Relaxed point defects in TaCu3Te4 (P-43m)

Each is one defect in a periodic cell, named by the atoms that it adds and removes. Nearby atoms may have rearranged, and its site needn't be the most stable one. Unless it was free, the lattice is the bulk crystal's, which may come from another functional.

Te in place of one Cu atom (Cu17Ta6Te25, charge +2, atomic moments summing to 0.7 μB), loosely relaxed in r2SCAN:
48
Lattice="-5.9621 -5.9621 5.9621 -5.9621 5.9621 5.9621 -5.9621 0 -11.9242" pbc="T T T"
Cu -6.085 0.013 -8.97
Te -7.515 1.576 -7.48
Cu -8.957 0.004 -5.98
Ta -5.969 -0.014 -6.005
Te -10.645 -4.344 -4.457
Te -7.498 -1.533 -4.464
Te -10.383 1.613 -4.508
Te -13.436 -1.468 -4.38
Cu -5.966 0.001 -3.013
Cu -11.828 0.058 -3.027
Te -13.255 1.664 -1.678
Te -10.332 -1.459 -1.592
Te -4.469 -1.536 -1.558
Te -7.506 1.514 -1.551
Te -10.429 4.451 -1.646
Cu -11.69 -3.086 -0.172
Cu -8.903 5.892 -0.132
Cu -5.998 -2.979 -0.034
Ta -11.94 0.01 -0.022
Cu -8.945 0.002 -0.004
Ta -5.996 -0.016 -0.006
Cu -3.096 0.023 -0.013
Ta -0.244 0.054 -0.031
Cu -11.887 3.025 -0.038
Cu -5.967 2.988 -0.024
Te -14.591 -0.667 0.683
Te -10.287 -4.559 1.473
Te -7.53 -1.545 1.517
Te -1.672 -1.515 1.532
Te -4.493 1.538 1.544
Te -10.35 1.579 1.452
Te -7.524 4.412 1.487
Te -12.595 -1.969 1.932
Cu -6.033 0.015 2.966
Cu -11.671 0.116 3.078
Te -7.683 -4.37 4.392
Te -4.479 -1.497 4.402
Te -13.427 1.508 4.358
Te -7.549 1.546 4.424
Te -4.7 4.484 4.362
Te -10.265 -1.494 4.558
Cu -6.097 -2.905 5.859
Ta -5.983 0.049 5.946
Ta -11.927 0.006 5.974
Cu -6.076 3.026 5.967
Cu -8.922 0.097 6.082
Te -10.463 1.576 7.536
Cu -12.095 0.109 8.897

Te in place of one Ta atom (Cu18Ta5Te25, charge -3), loosely relaxed in r2SCAN:
48
Lattice="-5.9621 -5.9621 5.9621 -5.9621 5.9621 5.9621 -5.9621 0 -11.9242" pbc="T T T"
Cu -5.96 -0.013 -8.978
Te -10.194 4.104 -7.629
Te -7.481 1.48 -7.487
Cu -11.926 3.032 -5.956
Cu -8.953 0 -5.935
Ta -5.979 -0.012 -5.92
Cu -3.016 -0.03 -5.921
Te -7.512 -1.545 -4.394
Te -10.43 1.525 -4.43
Te -10.228 -4.288 -4.137
Cu -11.929 -0.015 -2.976
Cu -5.986 -0.017 -2.95
Te -7.538 -4.46 -1.504
Te -10.423 -1.544 -1.502
Te -4.455 -1.522 -1.494
Te -13.429 1.519 -1.519
Te -7.544 1.527 -1.529
Te -10.425 4.44 -1.514
Cu -11.964 -3.003 0.027
Cu -5.998 -2.991 -0.011
Cu -14.831 -0.003 0.043
Ta -11.943 -0.012 0.037
Cu -8.969 -0.013 0.028
Ta -6.015 -0.013 0.011
Cu -2.966 -0.009 0.01
Cu -11.924 2.98 0.028
Cu -6 2.956 0.021
Te -4.458 1.487 1.517
Te -10.411 -4.43 1.567
Te -13.469 -1.555 1.573
Te -1.564 -1.559 1.563
Te -7.522 -1.549 1.555
Te -10.411 1.519 1.571
Te -7.528 4.404 1.55
Cu -11.952 -0.02 3.01
Cu -5.985 0 2.995
Te -7.827 -4.267 4.286
Te -10.42 -1.548 4.446
Te -4.407 -1.513 4.406
Te -7.487 1.535 4.461
Cu -5.956 -2.893 5.951
Ta -11.952 -0.019 5.984
Cu -8.941 -0.007 5.951
Ta -5.964 -0.023 5.964
Te -10.386 1.531 7.449
Te -7.511 -1.543 7.506
Cu -11.903 -0.023 8.827
Te -11.337 0.597 11.288

Te in place of one Ta atom (Cu18Ta5Te25, charge -5), loosely relaxed in r2SCAN:
48
Lattice="-5.9621 -5.9621 5.9621 -5.9621 5.9621 5.9621 -5.9621 0 -11.9242" pbc="T T T"
Cu -5.792 -0.032 -8.921
Te -10.333 -1.488 -7.551
Te -7.4 1.473 -7.525
Cu -11.818 -2.999 -6.033
Ta -11.868 0.021 -5.999
Cu -8.91 0.003 -6.003
Cu -11.763 3.077 -6
Ta -5.941 -0.013 -5.91
Cu -2.964 -0.026 -5.819
Te -10.315 -4.386 -4.397
Te -7.551 -1.554 -4.449
Te -10.327 1.506 -4.446
Te -13.225 3.967 -3.901
Cu -11.904 -0.018 -3.004
Cu -6.1 0.064 -3.001
Te -15.981 -1.676 -1.684
Te -4.672 -1.584 -1.626
Te -7.586 1.623 -1.567
Te -7.553 -4.474 -1.476
Te -10.389 -1.535 -1.526
Te -13.44 1.478 -1.494
Te -10.319 4.421 -1.407
Te -1.046 -0.458 -0.349
Cu -3.397 0.109 -0.333
Ta -6.11 0.029 -0.054
Cu -11.929 -2.991 0.023
Cu -14.956 -0.034 0.039
Ta -11.946 -0.025 0.041
Cu -8.993 0.047 0.011
Cu -11.93 2.963 0.031
Cu -5.985 3.003 -0.026
Cu -6.032 -2.998 0.055
Te -4.451 1.513 1.449
Te -10.408 -4.409 1.602
Te -13.459 -1.553 1.569
Te -7.554 -1.501 1.565
Te -10.411 1.534 1.59
Te -7.407 4.443 1.619
Cu -11.948 -0.015 3.018
Cu -5.961 0.019 2.96
Te -7.393 -3.981 3.974
Te -10.383 -1.509 4.44
Te -7.419 1.607 4.425
Cu -8.889 0.053 5.922
Ta -11.901 0.01 6.012
Te -7.436 -1.545 7.414
Te -10.343 1.54 7.481
Cu -11.784 -0.039 9.061

Te in place of one Ta atom (Cu18Ta5Te25, charge -2, atomic moments summing to 0.7 μB), loosely relaxed in r2SCAN:
48
Lattice="-5.9621 -5.9621 5.9621 -5.9621 5.9621 5.9621 -5.9621 0 -11.9242" pbc="T T T"
Cu -5.957 -0.008 -8.989
Te -10.178 4.154 -7.669
Te -7.474 1.495 -7.495
Cu -8.95 -0.003 -5.956
Cu -11.906 3.038 -5.972
Ta -5.973 -0.006 -5.935
Cu -3.003 -0.018 -5.932
Te -7.499 -1.529 -4.408
Te -10.419 1.523 -4.446
Te -10.215 -4.27 -4.201
Cu -11.929 -0.009 -2.987
Cu -5.974 -0.002 -2.956
Te -7.516 -4.437 -1.497
Te -10.414 -1.532 -1.509
Te -4.441 -1.515 -1.505
Te -13.452 1.521 -1.533
Te -7.524 1.542 -1.53
Te -10.417 4.442 -1.522
Cu -11.949 -2.992 0.023
Cu -5.965 -2.98 0.013
Cu -14.913 -0.003 0.005
Ta -11.942 -0.005 0.022
Cu -8.961 0.007 0.013
Ta -5.995 0.001 0.004
Cu -2.935 0.021 -0.018
Cu -11.931 2.981 0.011
Cu -5.983 2.976 0.026
Te -7.512 -1.528 1.538
Te -4.439 1.5 1.515
Te -10.405 -4.429 1.554
Te -13.474 -1.535 1.552
Te -10.41 1.527 1.555
Te -7.515 4.422 1.56
Cu -11.952 0 3.001
Cu -5.969 -0.002 2.99
Te -7.763 -4.22 4.256
Te -10.423 -1.526 4.443
Te -4.419 -1.538 4.415
Te -7.476 1.532 4.456
Cu -5.949 -2.998 5.946
Ta -11.945 -0.008 5.991
Cu -8.945 0.002 5.961
Ta -5.96 -0.026 5.957
Te -7.49 -1.551 7.48
Te -10.39 1.521 7.497
Te -7.576 4.35 7.558
Cu -11.911 -0.014 8.941
Te -11.633 0.287 11.581

Te in place of one Ta atom (Cu18Ta5Te25, charge -4, atomic moments summing to 0.6 μB), loosely relaxed in r2SCAN:
48
Lattice="-5.9621 -5.9621 5.9621 -5.9621 5.9621 5.9621 -5.9621 0 -11.9242" pbc="T T T"
Cu -5.842 -0.056 -8.911
Te -7.422 1.475 -7.516
Cu -11.874 -3.034 -5.996
Ta -11.886 -0.014 -5.975
Cu -8.914 -0.025 -6.005
Cu -11.81 2.956 -5.952
Ta -5.947 -0.016 -5.913
Cu -2.954 0.003 -5.852
Te -13.408 -1.549 -4.467
Te -10.366 -4.428 -4.398
Te -7.534 -1.562 -4.439
Te -10.316 1.469 -4.431
Te -13.306 3.963 -3.901
Cu -11.904 -0.019 -2.977
Cu -6.067 0.047 -2.992
Te -16.12 -1.634 -1.64
Te -4.556 -1.509 -1.605
Te -7.523 -4.439 -1.494
Te -10.384 -1.546 -1.524
Te -13.426 1.471 -1.464
Te -7.554 1.601 -1.539
Te -10.316 4.434 -1.417
Cu -3.318 0.532 -0.654
Cu -11.935 -2.989 0.017
Cu -5.968 -2.969 0.019
Cu -14.955 -0.031 0.043
Cu -8.962 0.025 0.002
Ta -6.026 0.039 -0.042
Cu -11.897 2.966 0.042
Cu -5.966 3.005 0.01
Ta -11.914 -0.032 0.052
Te -7.509 -1.502 1.526
Te -4.401 1.518 1.462
Te -10.41 -4.41 1.578
Te -13.457 -1.542 1.561
Te -10.382 1.525 1.589
Te -7.429 4.461 1.6
Cu -5.932 -0.002 2.949
Cu -11.941 -0.006 3.013
Te -7.508 -4.006 4.043
Te -10.388 -1.503 4.45
Te -4.408 -1.535 4.405
Te -7.433 1.535 4.423
Te -6.985 5.326 5.592
Ta -11.912 0.022 5.999
Cu -8.905 0.027 5.961
Te -10.357 1.545 7.493
Cu -11.856 0.036 9.036

Cu in place of one Te atom (Cu19Ta6Te23, charge +1), relaxed in r2SCAN:
48
Lattice="-5.9621 -5.9621 5.9621 -5.9621 5.9621 5.9621 -5.9621 0 -11.9242" pbc="T T T"
Cu -5.963 0.016 -8.94
Te -7.487 1.546 -7.516
Te -10.398 -1.563 -7.442
Cu -8.94 0.012 -5.961
Ta -5.961 0.033 -5.955
Cu -11.919 -3.006 -5.921
Ta -11.916 -0.001 -5.923
Cu -11.914 2.987 -5.927
Cu -10.477 -4.528 -4.511
Te -13.44 -1.555 -4.406
Te -7.49 -1.516 -4.428
Te -10.38 1.534 -4.406
Cu -11.929 0.007 -2.958
Cu -5.965 0.014 -2.972
Te -10.38 4.491 -1.556
Te -7.507 -4.399 -1.532
Te -10.407 -1.519 -1.513
Te -4.431 -1.507 -1.522
Te -7.493 1.536 -1.515
Te -13.478 1.551 -1.516
Cu -8.949 -5.92 0.014
Cu -5.962 -2.966 0.007
Cu -11.959 -2.939 0.024
Cu -14.902 0.019 -0.004
Ta -11.931 0.03 0.02
Cu -8.944 0.004 0.01
Ta -5.968 0.009 0.021
Cu -2.997 0.018 0.022
Ta -0.013 0.007 0.014
Cu -11.908 3.01 -0.007
Cu -5.965 2.995 0.015
Te -10.411 -4.392 1.544
Te -1.535 -1.514 1.531
Te -10.38 1.556 1.533
Te -7.506 4.458 1.541
Te -13.502 -1.471 1.561
Te -7.493 -1.522 1.552
Te -4.433 1.535 1.563
Cu -11.923 0.038 2.992
Cu -5.961 -0.003 3.012
Te -7.497 -4.448 4.447
Te -10.4 -1.505 4.441
Te -4.46 4.452 4.449
Te -7.474 1.531 4.473
Ta -11.938 0.021 5.97
Cu -8.942 0.005 5.987
Te -10.384 1.54 7.507
Cu -11.922 0.015 8.939

Cu in place of one Te atom (Cu19Ta6Te23, charge -1, atomic moments summing to 1.2 μB), loosely relaxed in r2SCAN:
48
Lattice="-5.9621 -5.9621 5.9621 -5.9621 5.9621 5.9621 -5.9621 0 -11.9242" pbc="T T T"
Cu -5.907 0.072 -9.013
Te -7.467 1.538 -7.516
Te -10.402 -1.552 -7.446
Cu -8.94 0.018 -5.967
Ta -5.976 0.011 -5.956
Ta -11.846 -5.865 -5.867
Cu -11.857 -3.058 -5.885
Ta -11.926 -0.001 -5.944
Cu -10.434 -4.457 -4.443
Te -13.426 -1.552 -4.425
Te -7.505 -1.534 -4.426
Te -10.397 1.538 -4.424
Cu -11.939 0.018 -2.965
Cu -5.97 -0.001 -2.968
Te -10.4 4.494 -1.565
Te -7.514 -4.416 -1.536
Te -16.356 -1.52 -1.523
Te -10.407 -1.53 -1.528
Te -4.431 -1.515 -1.518
Te -13.482 1.538 -1.489
Te -7.498 1.534 -1.521
Cu -8.958 -5.946 0.01
Cu -5.97 -2.973 0.003
Cu -11.962 -2.947 0.029
Ta -11.938 0.013 0.009
Cu -8.949 0.002 0.009
Ta -5.969 0.003 0.015
Cu -2.965 0.01 0.002
Cu -11.903 3.007 -0.014
Cu -5.964 2.991 0.014
Cu -14.996 0.093 0.072
Te -10.412 -4.416 1.547
Te -13.507 -1.46 1.545
Te -10.388 1.544 1.534
Te -4.433 1.525 1.544
Te -7.5 4.451 1.541
Te -7.496 -1.526 1.551
Te -1.553 -1.527 1.551
Cu -11.925 0.014 2.988
Cu -5.959 0 3.008
Te -7.503 -4.421 4.433
Te -10.399 -1.516 4.44
Te -7.491 1.532 4.451
Ta -11.942 0.013 5.968
Cu -8.942 0.004 5.982
Cu -5.975 3.016 5.971
Te -10.404 1.526 7.503
Cu -11.936 -0.001 8.976

Cu in place of one Te atom (Cu19Ta6Te23, charge -3), relaxed in r2SCAN:
48
Lattice="-5.9621 -5.9621 5.9621 -5.9621 5.9621 5.9621 -5.9621 0 -11.9242" pbc="T T T"
Te -7.508 -1.514 -10.352
Cu -5.856 0.147 -9.05
Te -7.443 1.531 -7.508
Te -10.418 -1.543 -7.419
Cu -8.953 0.048 -5.958
Ta -5.994 -0.016 -5.93
Cu -2.993 0.002 -5.939
Ta -11.782 -5.795 -5.805
Cu -11.849 -3.081 -5.842
Cu -10.392 -4.372 -4.424
Te -7.559 -1.567 -4.43
Te -13.417 -1.536 -4.42
Te -10.407 1.572 -4.427
Cu -5.997 -0.05 -2.969
Cu -11.944 0.052 -2.965
Te -10.406 -1.552 -1.563
Te -10.41 4.521 -1.575
Te -7.521 -4.433 -1.548
Te -16.341 -1.527 -1.527
Te -4.432 -1.526 -1.51
Te -13.497 1.534 -1.461
Te -7.503 1.516 -1.527
Cu -11.948 -2.964 0.041
Cu -5.974 -2.994 -0.004
Ta -11.915 -0.006 -0.013
Cu -8.947 -0.04 0.003
Ta -5.978 -0.016 0.015
Cu -2.945 -0.012 -0.002
Cu -11.901 3.012 -0.02
Cu -5.958 2.983 -0.01
Cu -15.031 0.133 0.119
Te -13.503 -1.449 1.529
Te -10.371 1.545 1.516
Te -4.435 1.513 1.527
Te -7.481 4.438 1.536
Te -10.411 -4.445 1.569
Te -7.492 -1.552 1.556
Cu -11.914 0.008 2.965
Cu -5.962 -0.002 3.008
Te -7.523 -4.429 4.419
Te -10.39 -1.521 4.421
Te -7.525 1.536 4.418
Cu -6.012 3.049 5.945
Ta -11.936 0.004 5.953
Cu -8.943 0.001 5.981
Ta -5.984 0.038 5.974
Te -10.414 1.513 7.507
Cu -11.943 -0.018 8.994

Cu in place of one Te atom (Cu19Ta6Te23, charge -2, atomic moments summing to 0.6 μB), relaxed in r2SCAN:
48
Lattice="-5.9621 -5.9621 5.9621 -5.9621 5.9621 5.9621 -5.9621 0 -11.9242" pbc="T T T"
Cu -5.93 0.136 -9.042
Te -10.374 -1.526 -7.48
Te -7.456 1.548 -7.501
Te -10.39 4.424 -7.476
Ta -11.919 -0.005 -5.963
Cu -8.937 0.03 -5.97
Cu -11.749 -3.079 -5.904
Ta -6.003 0.001 -5.928
Cu -3.009 0.021 -5.943
Ta -11.806 -5.87 -5.78
Cu -10.407 -4.442 -4.382
Te -13.392 -1.58 -4.445
Te -7.54 -1.568 -4.428
Te -10.399 1.536 -4.436
Cu -11.93 0.012 -2.98
Cu -5.998 -0.039 -2.958
Te -10.427 4.549 -1.588
Te -7.514 -4.423 -1.532
Te -10.414 -1.555 -1.533
Te -4.427 -1.516 -1.503
Te -7.509 1.522 -1.518
Te -13.456 1.563 -1.524
Cu -5.968 -2.983 0.01
Ta -11.936 0.02 -0.015
Cu -8.958 -0.021 0.01
Ta -5.974 -0.004 0.019
Cu -2.934 -0.014 0.023
Cu -15.044 0.219 0.015
Cu -11.887 3.023 -0.028
Cu -5.966 2.985 0.01
Cu -11.982 -2.933 0.061
Te -13.554 -1.394 1.514
Te -10.387 1.547 1.526
Te -4.431 1.519 1.534
Te -7.5 4.451 1.541
Te -10.433 -4.426 1.572
Te -1.573 -1.573 1.574
Te -7.498 -1.539 1.556
Cu -11.927 0.009 2.976
Cu -5.963 0.004 3
Te -10.403 -1.525 4.431
Te -7.508 1.52 4.436
Te -7.47 -4.428 4.474
Ta -11.941 0.004 5.968
Cu -8.934 -0.014 5.982
Cu -6.003 3.02 5.962
Te -10.404 1.506 7.509
Cu -11.932 -0.014 8.991

Cu in place of one Ta atom (Cu19Ta5Te24, charge -4), loosely relaxed in r2SCAN:
48
Lattice="-5.9621 -5.9621 5.9621 -5.9621 5.9621 5.9621 -5.9621 0 -11.9242" pbc="T T T"
Cu -5.972 0.003 -9.089
Te -7.474 1.503 -7.515
Cu -11.921 -5.954 -5.956
Cu -8.955 0.01 -5.971
Ta -5.966 -0.001 -5.969
Te -10.422 1.57 -4.473
Te -10.339 -4.357 -4.365
Te -13.441 -1.55 -4.443
Te -7.505 -1.533 -4.439
Cu -11.921 0.01 -2.998
Cu -5.961 -0.021 -2.977
Te -16.268 -1.583 -1.606
Te -7.501 1.547 -1.55
Te -10.418 4.456 -1.566
Te -7.506 -4.445 -1.538
Te -10.401 -1.523 -1.533
Te -4.399 -1.505 -1.507
Te -13.466 1.497 -1.517
Cu -11.937 -2.984 0.012
Cu -5.951 -2.982 -0.013
Cu -15.043 0.017 0.003
Ta -11.932 0.005 0.013
Cu -8.943 0.014 -0.002
Ta -5.971 0.002 -0.007
Cu -2.832 0.004 -0.004
Cu -11.921 2.981 -0.023
Cu -5.967 2.981 0.022
Cu -8.942 5.924 0
Te -10.38 -4.447 1.535
Te -13.489 -1.512 1.51
Te -7.493 -1.529 1.537
Te -10.386 1.546 1.544
Te -4.417 1.492 1.505
Te -1.62 -1.596 1.612
Te -7.475 4.446 1.567
Cu -11.927 -0.021 2.977
Cu -5.965 0.012 2.993
Te -7.548 -4.368 4.361
Te -10.385 -1.528 4.442
Te -4.452 -1.548 4.442
Te -7.457 1.577 4.464
Cu -5.966 -3.093 5.959
Ta -11.927 0.003 5.979
Cu -8.928 0.016 5.961
Ta -5.967 -0.012 5.964
Cu -5.961 3.199 5.962
Te -10.404 1.509 7.506
Cu -11.911 0.001 9.068

Cu in place of one Ta atom (Cu19Ta5Te24, charge -3, atomic moments summing to 0.7 μB), relaxed in r2SCAN:
48
Lattice="-5.9621 -5.9621 5.9621 -5.9621 5.9621 5.9621 -5.9621 0 -11.9242" pbc="T T T"
Cu -5.974 -0.005 -8.988
Te -7.484 1.518 -7.495
Cu -8.954 0.011 -5.968
Ta -5.97 0.003 -5.962
Cu -11.912 5.949 -5.967
Te -10.422 1.57 -4.47
Te -10.369 -4.422 -4.382
Te -7.508 -1.537 -4.437
Cu -11.921 0.005 -3.001
Cu -5.968 -0.017 -2.979
Te -16.284 -1.53 -1.582
Te -7.499 -4.438 -1.542
Te -10.398 -1.532 -1.536
Te -4.427 -1.516 -1.522
Te -13.448 1.513 -1.53
Te -7.503 1.536 -1.545
Te -10.401 4.453 -1.541
Cu -11.931 -2.982 0.013
Cu -5.956 -2.983 -0.009
Cu -14.946 0.027 0.007
Ta -11.924 0.002 0.004
Cu -8.943 0.003 -0.001
Ta -5.973 -0.001 0
Cu -2.955 0.022 -0.01
Cu -11.92 2.984 -0.013
Cu -5.967 2.986 0.007
Cu -8.942 5.955 0.001
Te -10.386 -4.439 1.543
Te -13.467 -1.513 1.519
Te -7.493 -1.536 1.541
Te -10.382 1.538 1.54
Te -4.442 1.516 1.523
Te -7.486 4.445 1.541
Te -1.589 -1.506 1.557
Cu -11.92 -0.014 2.977
Cu -5.965 0.008 2.997
Te -7.525 -4.433 4.394
Te -4.45 -1.555 4.445
Te -10.38 -1.529 4.437
Te -7.461 1.572 4.463
Cu -5.961 -3.09 5.956
Ta -11.923 0.004 5.97
Cu -8.93 0.014 5.965
Ta -5.966 -0.013 5.964
Cu -5.959 3.162 5.96
Te -7.475 -1.559 7.474
Te -10.397 1.515 7.499
Cu -11.915 -0.003 8.985

Ta in place of one Te atom (Cu18Ta7Te23, charge +1, atomic moments summing to 1.5 μB), loosely relaxed in r2SCAN:
48
Lattice="-5.9621 -5.9621 5.9621 -5.9621 5.9621 5.9621 -5.9621 0 -11.9242" pbc="T T T"
Cu -5.906 0.078 -9.015
Te -10.388 -1.576 -7.468
Te -7.48 1.523 -7.525
Ta -11.917 -0.015 -5.955
Cu -8.943 -0.011 -5.967
Ta -5.978 -0.011 -5.967
Ta -11.829 -5.872 -5.856
Cu -11.904 -3.03 -5.949
Te -7.497 -1.576 -4.451
Te -13.43 -1.579 -4.43
Te -10.392 1.525 -4.443
Ta -10.394 -4.223 -4.292
Cu -11.928 -0.005 -2.988
Cu -5.973 -0.032 -2.981
Te -7.511 -4.431 -1.572
Te -10.387 -1.574 -1.573
Te -10.39 4.487 -1.585
Te -16.333 -1.514 -1.509
Te -4.419 -1.536 -1.539
Te -13.487 1.514 -1.507
Te -7.489 1.513 -1.542
Cu -8.952 -5.95 -0.004
Cu -11.948 -2.967 0.005
Cu -5.96 -2.988 -0.023
Ta -11.915 -0.022 -0.035
Cu -8.921 -0.04 -0.031
Ta -5.962 -0.021 -0.002
Cu -2.987 -0.001 0.01
Cu -11.901 2.974 -0.041
Cu -5.96 2.977 -0.003
Cu -15.059 0.184 0.147
Te -10.425 -4.441 1.533
Te -7.491 -1.56 1.531
Te -13.503 -1.455 1.51
Te -10.367 1.505 1.48
Te -4.437 1.511 1.543
Te -7.505 4.436 1.52
Cu -11.911 0.008 2.961
Cu -5.967 -0.026 2.982
Te -7.481 -4.5 4.417
Te -10.394 -1.535 4.415
Te -7.474 1.513 4.44
Ta -11.942 -0.009 5.936
Cu -8.935 -0.02 5.945
Cu -5.953 2.995 5.939
Te -10.389 1.498 7.468
Te -7.485 4.417 7.467
Cu -11.902 -0.038 8.929

Ta in place of one Te atom (Cu18Ta7Te23, charge +3), relaxed in r2SCAN:
48
Lattice="-5.9621 -5.9621 5.9621 -5.9621 5.9621 5.9621 -5.9621 0 -11.9242" pbc="T T T"
Cu -5.964 0.026 -8.983
Te -10.346 -1.582 -7.518
Te -7.469 1.559 -7.544
Cu -8.912 -0.05 -5.987
Ta -5.937 0.014 -5.984
Cu -11.849 2.954 -5.973
Ta -11.85 -0.052 -5.933
Ta -11.947 -5.815 -5.844
Te -7.447 -1.578 -4.489
Te -13.317 -1.69 -4.367
Te -10.315 1.506 -4.447
Ta -10.874 -3.948 -4.159
Cu -11.888 -0.002 -2.981
Cu -5.95 -0.015 -3.003
Te -7.449 -4.441 -1.559
Te -10.381 -1.596 -1.55
Te -4.426 -1.575 -1.562
Te -10.339 4.515 -1.617
Te -13.48 1.535 -1.512
Te -7.491 1.488 -1.544
Te -16.3 -1.379 -1.375
Cu -11.853 2.998 -0.092
Cu -8.917 -5.93 -0.013
Cu -5.899 -3.024 0.011
Cu -11.982 -2.929 0.038
Cu -8.906 -0.054 -0.018
Ta -5.955 -0.054 -0.018
Cu -3.001 -0.067 -0.005
Ta -11.923 0.002 -0.034
Cu -5.955 2.952 -0.007
Cu -15.244 0.513 0.356
Te -10.407 -4.419 1.513
Te -7.474 -1.592 1.521
Te -13.551 -1.369 1.512
Te -10.337 1.513 1.462
Te -4.421 1.48 1.518
Te -7.51 4.419 1.506
Cu -11.879 0.013 2.941
Cu -5.966 -0.035 2.983
Te -7.585 -4.582 4.315
Te -10.379 -1.573 4.391
Te -7.461 1.46 4.501
Cu -6.054 -2.995 5.736
Ta -11.908 -0.048 5.93
Cu -8.889 -0.142 5.95
Te -7.491 4.353 7.436
Te -10.324 1.405 7.482
Cu -11.896 -0.072 8.938

Ta in place of one Te atom (Cu18Ta7Te23, charge +5), relaxed in r2SCAN:
48
Lattice="-5.9621 -5.9621 5.9621 -5.9621 5.9621 5.9621 -5.9621 0 -11.9242" pbc="T T T"
Cu -6.219 -0.248 -8.8
Te -10.312 -1.594 -7.469
Te -7.557 1.492 -7.498
Ta -11.857 -0.048 -5.958
Ta -5.98 0.014 -5.985
Ta -11.907 -5.912 -5.857
Cu -8.974 -0.02 -5.915
Cu -11.196 -3.305 -5.563
Te -13.252 -1.726 -4.454
Te -7.46 -1.562 -4.357
Te -10.379 1.553 -4.419
Ta -9.339 -3.271 -3.612
Cu -11.931 0.002 -3.016
Cu -5.918 0.028 -2.927
Te -7.673 -4.421 -1.746
Te -10.41 -1.673 -1.636
Te -4.385 -1.528 -1.562
Te -7.549 1.485 -1.56
Te -16.32 -1.346 -1.468
Te -13.476 1.571 -1.525
Te -10.39 4.45 -1.533
Cu -5.981 -2.981 -0.115
Cu -8.919 -0.127 -0.064
Ta -11.976 -0.033 -0.074
Cu -9.001 -5.91 0.013
Cu -12.075 -2.967 0.029
Ta -5.985 -0.035 -0.019
Cu -2.961 0.049 -0.009
Cu -11.856 2.926 -0.024
Cu -6.025 2.983 -0.007
Cu -15.294 0.745 0.355
Te -10.351 1.407 1.45
Te -10.464 -4.379 1.523
Te -7.5 -1.62 1.496
Te -13.652 -1.365 1.461
Te -4.479 1.518 1.514
Te -7.507 4.507 1.526
Cu -11.95 -0.038 2.901
Cu -5.95 -0.081 2.966
Te -10.448 -1.546 4.412
Te -7.45 1.449 4.44
Te -7.377 -4.336 4.562
Cu -8.913 -0.113 5.933
Ta -11.997 0.018 5.872
Cu -5.905 2.983 5.901
Te -10.406 1.487 7.382
Te -7.533 4.365 7.397
Cu -11.943 0.087 8.958

Ta in place of one Te atom (Cu18Ta7Te23, charge -1), relaxed in r2SCAN:
48
Lattice="-5.9621 -5.9621 5.9621 -5.9621 5.9621 5.9621 -5.9621 0 -11.9242" pbc="T T T"
Te -7.48 -1.506 -10.369
Cu -5.87 0.101 -9.009
Te -7.45 1.517 -7.492
Te -10.388 -1.539 -7.447
Ta -11.927 0.019 -5.954
Cu -11.917 3.048 -5.958
Cu -11.845 -3.024 -5.887
Cu -8.939 0.007 -5.943
Ta -5.987 -0.023 -5.928
Ta -11.743 -5.758 -5.771
Te -7.515 -1.581 -4.414
Te -13.417 -1.541 -4.423
Te -10.395 1.556 -4.433
Ta -10.305 -4.276 -4.318
Cu -11.912 0.01 -2.976
Cu -5.982 -0.038 -2.958
Te -10.374 -1.576 -1.56
Te -10.391 4.504 -1.555
Te -7.511 -4.416 -1.549
Te -16.331 -1.496 -1.513
Te -4.403 -1.513 -1.512
Te -13.447 1.524 -1.486
Te -7.484 1.526 -1.523
Cu -8.943 -5.955 0.015
Cu -11.93 -2.977 0.026
Cu -5.952 -2.974 -0.011
Ta -11.885 -0.024 -0.024
Cu -8.908 -0.044 -0.014
Ta -5.946 -0.003 0.019
Cu -2.936 0.025 0.006
Cu -11.892 2.993 -0.016
Cu -5.955 2.988 0.02
Cu -14.983 0.132 0.095
Te -13.475 -1.453 1.522
Te -10.35 1.517 1.501
Te -4.418 1.526 1.547
Te -7.482 4.452 1.549
Te -10.412 -4.454 1.565
Te -7.468 -1.541 1.558
Cu -11.907 0.024 2.976
Cu -5.956 0.012 3.006
Te -7.475 -4.397 4.445
Te -10.388 -1.515 4.439
Te -7.477 1.559 4.455
Ta -11.936 0.01 5.964
Cu -8.938 0.013 5.972
Te -10.399 1.526 7.497
Cu -11.923 0.007 8.978

Ta in place of one Te atom (Cu18Ta7Te23, charge -3, atomic moments summing to 1.2 μB), relaxed in r2SCAN:
48
Lattice="-5.9621 -5.9621 5.9621 -5.9621 5.9621 5.9621 -5.9621 0 -11.9242" pbc="T T T"
Te -7.461 -1.475 -10.353
Cu -5.806 0.111 -8.964
Te -10.391 -1.529 -7.476
Te -7.442 1.51 -7.495
Cu -8.944 0.012 -5.951
Cu -11.916 3.077 -5.968
Cu -11.848 -2.984 -5.88
Ta -6.002 -0.052 -5.927
Cu -2.984 0.002 -5.94
Ta -11.68 -5.683 -5.707
Te -7.558 -1.614 -4.414
Te -13.439 -1.528 -4.427
Te -4.461 1.493 -4.401
Te -10.392 1.569 -4.44
Ta -10.259 -4.203 -4.271
Cu -5.996 -0.06 -2.964
Cu -11.907 0.015 -2.986
Te -7.556 -4.419 -1.579
Te -10.364 -1.618 -1.597
Te -16.302 -1.459 -1.496
Te -4.402 -1.517 -1.514
Te -13.455 1.519 -1.491
Te -7.499 1.512 -1.531
Te -10.385 4.455 -1.525
Cu -11.925 -2.978 0.02
Cu -5.969 -2.981 -0.036
Ta -11.899 -0.052 -0.043
Cu -8.923 -0.07 -0.025
Ta -5.951 -0.007 0.026
Cu -2.927 0.03 0.006
Cu -11.907 2.976 0.004
Cu -5.963 2.983 0.015
Cu -14.932 0.148 0.161
Te -7.484 -1.559 1.548
Te -13.468 -1.498 1.54
Te -10.359 1.489 1.502
Te -4.421 1.533 1.538
Te -7.475 4.451 1.552
Cu -11.92 0.007 2.982
Cu -5.966 0.016 2.99
Te -7.468 -4.389 4.449
Te -10.388 -1.525 4.443
Te -7.484 1.583 4.428
Ta -11.953 0.018 5.934
Cu -8.93 0.026 5.953
Ta -5.967 0.024 5.962
Te -10.414 1.531 7.47
Cu -11.918 0.01 8.985
